Relaxed structures from a DFT study of interstitial F at the 90° Shockley partial in Ge (Fd-3m)

They can include metastable forms and reference structures, such as a clean host or a free molecule. Learned potentials proposed many of the starting structures, and made any amorphous part.

The defect in the dipole's cell (FGe576, charge -3), relaxed in r2SCAN:
577
Lattice="19.6782 -19.7375 0.0104 21.9969 19.7375 -0.0297 0 0 16.0607" pbc="T T T"
Ge 20.507 -16.857 0.016
Ge 22.788 -16.02 0.011
Ge 15.736 -13.571 0.02
Ge 22.696 -13.562 0.011
Ge 18.052 -12.739 0.018
Ge 24.974 -12.694 0.007
Ge 11.007 -10.298 0.012
Ge 18.021 -10.272 0.013
Ge 24.948 -10.252 0.005
Ge 20.342 -9.452 0.011
Ge 20.373 -6.989 0.011
Ge 27.268 -6.994 -0.003
Ge 15.727 -6.157 0.004
Ge 22.697 -6.164 0.008
Ge 29.575 -6.191 0.018
Ge 8.613 -6.144 0.002
Ge 15.83 -3.688 0.003
Ge 22.805 -3.702 0.008
Ge 29.61 -3.746 0.03
Ge 3.825 -2.878 0.011
Ge 18.203 -2.878 0.005
Ge 25.136 -2.877 -0.001
Ge 18.524 -0.426 0.006
Ge 1.127 0.413 0.03
Ge 35.529 2.824 0.008
Ge 21.158 2.869 -0.006
Ge 14.361 3.017 0.01
Ge 23.505 3.699 -0.005
Ge 37.833 3.699 0.004
Ge 16.664 3.763 -0.002
Ge 30.653 6.077 0.011
Ge 16.724 6.199 0
Ge 23.617 6.161 -0.008
Ge 32.998 6.937 -0.009
Ge 19.031 7.004 -0.008
Ge 25.959 6.97 -0.003
Ge 25.987 9.441 -0.01
Ge 12.161 9.457 -0.017
Ge 19.049 9.452 -0.005
Ge 14.46 10.256 0.02
Ge 21.353 10.28 -0.013
Ge 28.319 10.26 0.004
Ge 21.315 12.737 -0.016
Ge 28.29 12.738 -0.014
Ge 16.721 13.507 -0.019
Ge 23.619 13.563 -0.019
Ge 23.519 16.024 -0.02
Ge 18.892 16.838 -0.015
Ge 3.493 -0.415 0.075
Ge 7.95 0.451 0.062
Ge 30.633 3.577 0.08
Ge 14.433 12.688 0.057
Ge 31.92 -2.979 0.161
Ge 13.927 0.639 0.267
Ge 32.483 -0.641 0.704
Ge 11.605 0.647 1.294
Ge 34.792 -0.632 1.73
Ge 11.044 2.999 1.833
Ge 12.194 -6.084 1.946
Ge 12.234 -3.58 1.866
Ge 24.341 0.405 1.939
Ge 8.718 7.067 1.934
Ge 17.046 -16.858 2.038
Ge 19.338 -16.02 2.024
Ge 19.234 -13.562 2.022
Ge 26.126 -13.527 1.998
Ge 14.51 -12.79 2.027
Ge 21.535 -12.735 2.017
Ge 14.506 -10.298 2.012
Ge 21.502 -10.278 2.014
Ge 28.378 -10.249 1.981
Ge 16.841 -9.46 2.023
Ge 30.692 -9.494 2
Ge 9.84 -9.44 2.025
Ge 23.804 -9.442 2.015
Ge 30.683 -7.075 2.009
Ge 16.875 -6.981 2.022
Ge 23.831 -6.991 2.014
Ge 9.843 -6.932 2.006
Ge 19.219 -6.168 2.021
Ge 26.139 -6.172 2.006
Ge 5.029 -3.689 2.024
Ge 19.327 -3.701 2.022
Ge 26.233 -3.721 2.008
Ge 35.221 -3.02 2.011
Ge 21.675 -2.874 2.013
Ge 28.54 -2.913 2.044
Ge 7.35 -2.829 2.035
Ge 14.674 -2.814 1.991
Ge 28.818 -0.459 1.95
Ge 21.97 -0.42 1.988
Ge 17.495 0.425 2.037
Ge 39.361 0.413 2.005
Ge 4.267 2.885 2.011
Ge 17.726 2.881 2.009
Ge 24.665 2.858 1.989
Ge 34.173 3.541 1.997
Ge 27.06 3.637 1.987
Ge 20.047 3.704 2.006
Ge 6.512 3.768 1.977
Ge 13.274 3.896 1.991
Ge 27.136 6.12 1.992
Ge 34.171 6.055 1.984
Ge 20.153 6.161 2
Ge 13.301 6.302 2.006
Ge 29.497 6.918 2.036
Ge 15.611 7.035 2.009
Ge 22.472 6.993 1.999
Ge 29.509 9.421 2.008
Ge 15.613 9.462 2.022
Ge 22.503 9.455 1.997
Ge 17.906 10.28 2.003
Ge 24.824 10.278 1.996
Ge 17.866 12.723 2.003
Ge 24.796 12.745 1.992
Ge 20.153 13.556 1.995
Ge 27.115 13.58 1.995
Ge 20.049 16.006 1.991
Ge 22.327 16.847 1.987
Ge 22.011 19.31 1.999
Ge 32.97 -6.277 2.103
Ge 15.183 -0.386 2.078
Ge 4.67 0.435 2.08
Ge 31.754 2.733 2.144
Ge 32.953 -3.855 2.169
Ge 7.084 -0.356 2.187
Ge 31.098 0.354 2.439
Ge 11.751 -0.361 3.598
Ge 35.697 0.365 3.829
Ge 11.127 -2.765 3.905
Ge 38.132 -0.437 3.939
Ge 27.672 0.372 3.933
F 33.263 1.398 3.921
Ge 9.89 3.854 3.856
Ge 9.874 6.276 3.917
Ge 20.514 -16.853 4.03
Ge 22.792 -16.013 4.03
Ge 15.733 -13.594 4.025
Ge 22.691 -13.562 4.024
Ge 18.046 -12.75 4.027
Ge 24.977 -12.729 4.017
Ge 11.008 -10.313 4.025
Ge 18.023 -10.284 4.024
Ge 24.939 -10.286 4.016
Ge 20.343 -9.46 4.023
Ge 27.231 -9.467 3.997
Ge 13.334 -9.433 4.013
Ge 20.375 -6.998 4.021
Ge 27.233 -7.04 4.01
Ge 13.35 -6.929 3.983
Ge 29.543 -6.306 4.014
Ge 22.694 -6.166 4.02
Ge 8.678 -6.061 4.024
Ge 15.71 -6.131 4.029
Ge 29.569 -3.901 4.028
Ge 36.34 -3.773 4.043
Ge 22.801 -3.709 4.015
Ge 15.788 -3.65 4.033
Ge 8.669 -3.539 4.011
Ge 3.796 -2.886 4.023
Ge 18.183 -2.865 4.033
Ge 25.122 -2.884 4.011
Ge 3.474 -0.422 4.029
Ge 25.357 -0.427 3.983
Ge 1.147 0.422 4.008
Ge 20.875 0.414 4.033
Ge 28.18 2.805 4.028
Ge 35.445 2.806 3.975
Ge 14.302 2.909 3.973
Ge 21.172 2.868 4.008
Ge 7.625 3.014 4.01
Ge 16.612 3.715 4.012
Ge 23.52 3.694 4
Ge 37.782 3.675 3.994
Ge 16.705 6.167 4.013
Ge 23.628 6.161 4
Ge 33.004 6.917 4.009
Ge 19.015 6.985 4.006
Ge 25.973 6.973 3.997
Ge 12.162 7.072 4.011
Ge 19.04 9.436 4.005
Ge 12.154 9.49 4.02
Ge 26.005 9.453 3.996
Ge 14.467 10.246 4.039
Ge 21.343 10.271 4.006
Ge 28.341 10.289 4.009
Ge 21.307 12.728 4.002
Ge 28.337 12.784 3.995
Ge 16.719 13.523 4.021
Ge 23.609 13.554 3.998
Ge 23.5 16.012 3.993
Ge 18.904 16.858 3.997
Ge 18.504 -0.413 4.083
Ge 14.04 0.45 4.055
Ge 30.649 6.068 4.075
Ge 14.448 12.667 4.076
Ge 31.797 -2.999 4.191
Ge 30.621 3.567 4.152
Ge 8.054 0.624 4.292
Ge 31.23 -0.646 4.721
Ge 10.365 0.638 5.33
Ge 28.917 -0.654 5.754
Ge 39.343 0.405 5.93
Ge 10.927 2.979 5.862
Ge 17.017 -16.865 6.024
Ge 19.319 -16.034 6.038
Ge 19.223 -13.572 6.037
Ge 26.124 -13.512 6.038
Ge 14.554 -12.747 6.03
Ge 21.527 -12.745 6.035
Ge 14.527 -10.27 6.017
Ge 21.491 -10.288 6.033
Ge 28.386 -10.259 6
Ge 23.794 -9.46 6.024
Ge 30.685 -9.46 6.036
Ge 9.839 -9.447 6.034
Ge 16.858 -9.449 6.03
Ge 16.888 -6.979 6.025
Ge 23.814 -7.012 6.028
Ge 30.679 -7.039 6.046
Ge 9.843 -6.941 6.026
Ge 19.229 -6.168 6.029
Ge 26.118 -6.207 6.019
Ge 12.19 -6.091 6.007
Ge 26.179 -3.773 6.023
Ge 5.014 -3.71 6.017
Ge 19.342 -3.706 6.027
Ge 12.218 -3.589 5.975
Ge 28.479 -3.028 6.011
Ge 21.688 -2.875 6.027
Ge 35.176 -2.925 6.031
Ge 7.316 -2.825 6.009
Ge 34.899 -0.463 5.96
Ge 21.989 -0.424 6.033
Ge 24.323 0.419 6.013
Ge 4.272 2.897 6.025
Ge 17.709 2.872 6.021
Ge 24.646 2.871 6.017
Ge 13.237 3.742 5.99
Ge 20.041 3.696 6.013
Ge 27.02 3.676 6.016
Ge 34.316 3.66 6.022
Ge 6.522 3.791 6.038
Ge 27.12 6.147 6.015
Ge 34.232 6.133 6.018
Ge 13.271 6.187 6.001
Ge 20.148 6.158 6.013
Ge 8.733 7.047 5.953
Ge 15.578 6.99 6.023
Ge 22.473 6.981 6.009
Ge 15.596 9.429 6.041
Ge 22.502 9.444 6.009
Ge 29.5 9.445 6.023
Ge 17.898 10.247 6.015
Ge 24.824 10.264 6.006
Ge 17.87 12.689 6.012
Ge 24.791 12.731 6.001
Ge 20.148 13.556 6.009
Ge 27.108 13.561 6.001
Ge 20.054 16.013 6.005
Ge 22.334 16.852 6.003
Ge 22.032 19.32 5.98
Ge 32.978 -6.262 6.09
Ge 32.954 -3.84 6.15
Ge 14.629 -2.817 6.066
Ge 6.805 -0.387 6.12
Ge 4.502 0.43 6.062
Ge 17.323 0.428 6.092
Ge 32.003 2.783 6.12
Ge 29.474 6.956 6.051
Ge 14.896 -0.348 6.193
Ge 32.634 0.394 6.4
Ge 10.225 -0.391 7.606
Ge 10.848 -2.801 7.91
Ge 27.95 0.34 7.853
Ge 36.04 0.376 7.932
Ge 9.892 3.84 7.903
Ge 20.507 -16.857 8.045
Ge 22.788 -16.02 8.043
Ge 15.734 -13.573 8.046
Ge 22.696 -13.562 8.041
Ge 18.05 -12.741 8.047
Ge 24.974 -12.694 8.038
Ge 11.008 -10.301 8.045
Ge 18.02 -10.273 8.043
Ge 24.948 -10.252 8.035
Ge 13.343 -9.456 8.027
Ge 20.341 -9.452 8.041
Ge 27.249 -9.432 8.009
Ge 13.373 -6.968 8.001
Ge 20.373 -6.989 8.041
Ge 27.269 -6.993 8.027
Ge 15.726 -6.158 8.035
Ge 22.697 -6.164 8.038
Ge 29.576 -6.189 8.049
Ge 8.613 -6.144 8.032
Ge 36.323 -3.798 8.013
Ge 8.525 -3.667 8.018
Ge 15.83 -3.688 8.034
Ge 22.805 -3.702 8.038
Ge 3.825 -2.878 8.042
Ge 18.203 -2.878 8.035
Ge 25.136 -2.877 8.029
Ge 18.525 -0.427 8.036
Ge 25.525 -0.433 7.96
Ge 38.345 -0.432 7.983
Ge 20.858 0.418 8.017
Ge 28.223 2.81 7.985
Ge 35.524 2.817 8.032
Ge 7.674 2.917 8.02
Ge 21.159 2.869 8.024
Ge 14.361 3.017 8.04
Ge 23.506 3.699 8.025
Ge 37.828 3.697 8.025
Ge 16.664 3.763 8.027
Ge 30.652 6.076 8.046
Ge 16.724 6.199 8.03
Ge 23.617 6.161 8.022
Ge 9.867 6.262 7.96
Ge 32.998 6.931 8.021
Ge 12.167 7.036 8.003
Ge 19.03 7.004 8.023
Ge 25.959 6.97 8.025
Ge 25.987 9.44 8.02
Ge 12.161 9.457 8.014
Ge 19.049 9.452 8.026
Ge 21.353 10.28 8.017
Ge 28.319 10.26 8.034
Ge 21.315 12.737 8.015
Ge 28.29 12.738 8.016
Ge 16.722 13.506 8.013
Ge 23.619 13.563 8.011
Ge 23.519 16.024 8.01
Ge 18.893 16.837 8.012
Ge 29.614 -3.744 8.058
Ge 3.494 -0.414 8.106
Ge 1.128 0.413 8.058
Ge 7.95 0.451 8.092
Ge 30.637 3.574 8.061
Ge 14.46 10.256 8.05
Ge 14.433 12.688 8.086
Ge 31.921 -2.968 8.19
Ge 13.927 0.639 8.297
Ge 32.474 -0.616 8.697
Ge 11.605 0.647 9.325
Ge 34.78 -0.628 9.757
Ge 12.234 -3.58 9.896
Ge 11.044 2.999 9.863
Ge 26.127 -13.527 10.029
Ge 21.536 -12.734 10.047
Ge 14.502 -10.302 10.042
Ge 21.502 -10.277 10.044
Ge 28.379 -10.249 10.011
Ge 30.692 -9.494 10.031
Ge 23.805 -9.441 10.045
Ge 30.684 -7.075 10.039
Ge 23.832 -6.99 10.044
Ge 9.843 -6.931 10.036
Ge 26.141 -6.17 10.036
Ge 12.194 -6.084 9.976
Ge 26.236 -3.718 10.038
Ge 35.217 -3.016 10.039
Ge 21.674 -2.875 10.043
Ge 14.674 -2.814 10.021
Ge 28.81 -0.452 9.994
Ge 21.969 -0.42 10.018
Ge 24.341 0.405 9.967
Ge 39.367 0.415 10.019
Ge 4.269 2.885 10.041
Ge 17.725 2.881 10.039
Ge 24.664 2.857 10.019
Ge 34.171 3.525 10.032
Ge 27.059 3.639 10.016
Ge 20.046 3.704 10.035
Ge 6.513 3.768 10.007
Ge 13.274 3.896 10.021
Ge 34.162 6.048 10.023
Ge 27.135 6.121 10.022
Ge 20.153 6.161 10.03
Ge 13.302 6.301 10.036
Ge 15.612 7.034 10.039
Ge 22.472 6.993 10.029
Ge 8.718 7.068 9.964
Ge 29.509 9.422 10.039
Ge 22.503 9.455 10.027
Ge 17.906 10.279 10.034
Ge 24.824 10.278 10.025
Ge 17.866 12.722 10.034
Ge 24.796 12.745 10.022
Ge 20.153 13.556 10.025
Ge 27.115 13.58 10.025
Ge 20.049 16.007 10.018
Ge 22.328 16.846 10.018
Ge 22.017 19.309 10.03
Ge 17.047 -16.858 10.054
Ge 19.34 -16.019 10.054
Ge 19.233 -13.561 10.051
Ge 14.505 -12.798 10.053
Ge 16.838 -9.464 10.053
Ge 9.839 -9.439 10.054
Ge 16.873 -6.984 10.053
Ge 32.971 -6.277 10.133
Ge 19.217 -6.17 10.051
Ge 5.03 -3.688 10.054
Ge 19.326 -3.703 10.052
Ge 28.547 -2.912 10.075
Ge 7.35 -2.829 10.065
Ge 15.183 -0.386 10.108
Ge 4.671 0.435 10.111
Ge 17.494 0.425 10.066
Ge 31.709 2.759 10.146
Ge 29.495 6.918 10.068
Ge 15.613 9.461 10.052
Ge 32.952 -3.854 10.193
Ge 7.085 -0.356 10.217
Ge 31.103 0.349 10.455
Ge 11.751 -0.361 11.628
Ge 11.127 -2.765 11.935
Ge 35.753 0.347 11.861
Ge 9.891 3.854 11.887
Ge 9.875 6.276 11.948
Ge 24.978 -12.728 12.047
Ge 24.94 -10.285 12.047
Ge 27.232 -9.465 12.028
Ge 13.334 -9.434 12.044
Ge 27.235 -7.038 12.041
Ge 13.35 -6.93 12.014
Ge 29.545 -6.305 12.044
Ge 22.8 -3.71 12.046
Ge 8.669 -3.538 12.041
Ge 25.122 -2.886 12.042
Ge 25.35 -0.429 12.014
Ge 38.17 -0.439 11.969
Ge 1.149 0.424 12.039
Ge 27.663 0.379 11.971
Ge 35.488 2.82 12.011
Ge 14.302 2.909 12.003
Ge 21.17 2.868 12.038
Ge 7.626 3.014 12.04
Ge 16.612 3.714 12.042
Ge 23.518 3.694 12.029
Ge 37.811 3.679 12.024
Ge 16.706 6.166 12.044
Ge 23.627 6.161 12.03
Ge 33 6.92 12.043
Ge 19.015 6.984 12.036
Ge 25.971 6.974 12.028
Ge 12.162 7.071 12.041
Ge 19.041 9.434 12.035
Ge 12.154 9.49 12.05
Ge 26.004 9.454 12.026
Ge 21.343 10.271 12.036
Ge 28.34 10.291 12.039
Ge 21.307 12.728 12.033
Ge 28.336 12.786 12.024
Ge 23.61 13.554 12.028
Ge 23.501 16.011 12.024
Ge 18.896 16.847 12.027
Ge 20.516 -16.852 12.06
Ge 22.794 -16.012 12.06
Ge 15.726 -13.589 12.055
Ge 22.691 -13.561 12.054
Ge 18.046 -12.754 12.057
Ge 11.006 -10.309 12.055
Ge 18.02 -10.286 12.054
Ge 20.341 -9.462 12.053
Ge 20.374 -7 12.052
Ge 22.693 -6.167 12.051
Ge 8.677 -6.059 12.054
Ge 15.71 -6.132 12.059
Ge 29.572 -3.9 12.059
Ge 36.329 -3.772 12.073
Ge 15.788 -3.65 12.063
Ge 3.797 -2.886 12.053
Ge 18.182 -2.865 12.063
Ge 3.476 -0.422 12.059
Ge 18.502 -0.413 12.112
Ge 20.873 0.414 12.062
Ge 14.04 0.45 12.085
Ge 28.172 2.809 12.062
Ge 30.648 6.073 12.109
Ge 14.467 10.245 12.069
Ge 14.448 12.666 12.105
Ge 16.718 13.523 12.052
Ge 31.801 -3.001 12.219
Ge 30.616 3.569 12.191
Ge 8.055 0.624 12.322
Ge 31.236 -0.648 12.763
Ge 10.366 0.638 13.361
Ge 28.912 -0.643 13.787
Ge 10.927 2.978 13.892
Ge 14.526 -10.271 14.048
Ge 28.386 -10.259 14.03
Ge 12.191 -6.091 14.037
Ge 5.015 -3.71 14.048
Ge 12.218 -3.589 14.005
Ge 28.485 -3.023 14.042
Ge 7.317 -2.825 14.04
Ge 34.891 -0.452 13.989
Ge 24.316 0.421 14.043
Ge 39.347 0.408 13.976
Ge 24.641 2.872 14.046
Ge 13.237 3.742 14.021
Ge 20.041 3.696 14.043
Ge 27.014 3.679 14.05
Ge 27.118 6.15 14.046
Ge 34.229 6.135 14.048
Ge 13.272 6.187 14.031
Ge 20.148 6.157 14.043
Ge 8.733 7.047 13.984
Ge 22.473 6.981 14.04
Ge 22.502 9.444 14.039
Ge 17.898 10.246 14.045
Ge 24.824 10.264 14.037
Ge 17.87 12.688 14.042
Ge 24.791 12.731 14.032
Ge 20.148 13.557 14.039
Ge 27.108 13.561 14.032
Ge 20.053 16.015 14.039
Ge 22.335 16.851 14.033
Ge 22.036 19.319 14.01
Ge 17.021 -16.866 14.067
Ge 19.323 -16.031 14.067
Ge 19.224 -13.57 14.069
Ge 26.124 -13.512 14.068
Ge 14.552 -12.749 14.066
Ge 21.528 -12.744 14.065
Ge 21.492 -10.287 14.063
Ge 16.857 -9.45 14.061
Ge 23.795 -9.458 14.055
Ge 30.685 -9.461 14.066
Ge 9.837 -9.444 14.064
Ge 16.887 -6.98 14.055
Ge 23.815 -7.01 14.058
Ge 30.68 -7.041 14.076
Ge 9.842 -6.939 14.056
Ge 32.978 -6.265 14.12
Ge 19.229 -6.168 14.059
Ge 26.121 -6.204 14.05
Ge 26.182 -3.768 14.054
Ge 19.341 -3.707 14.057
Ge 21.687 -2.876 14.057
Ge 35.169 -2.92 14.062
Ge 14.629 -2.817 14.096
Ge 6.806 -0.387 14.15
Ge 21.985 -0.424 14.062
Ge 4.503 0.43 14.092
Ge 17.322 0.428 14.122
Ge 4.273 2.897 14.055
Ge 17.709 2.872 14.052
Ge 34.315 3.656 14.059
Ge 6.522 3.791 14.068
Ge 15.578 6.99 14.053
Ge 29.471 6.96 14.083
Ge 15.596 9.429 14.072
Ge 29.499 9.448 14.052
Ge 32.951 -3.843 14.179
Ge 14.896 -0.348 14.224
Ge 31.988 2.8 14.188
Ge 32.613 0.385 14.485
Ge 10.226 -0.391 15.637
Ge 10.848 -2.801 15.94
Ge 27.939 0.343 15.888
Ge 9.892 3.84 15.934
Ge 27.249 -9.433 16.039
Ge 13.374 -6.967 16.031
Ge 36.321 -3.797 16.043
Ge 8.525 -3.667 16.049
Ge 25.518 -0.432 15.987
Ge 38.343 -0.431 16.024
Ge 20.857 0.418 16.048
Ge 36.037 0.382 15.962
Ge 28.221 2.811 16.013
Ge 9.867 6.262 15.991
Ge 12.167 7.036 16.034
Ge 13.344 -9.455 16.059
Ge 7.674 2.917 16.05
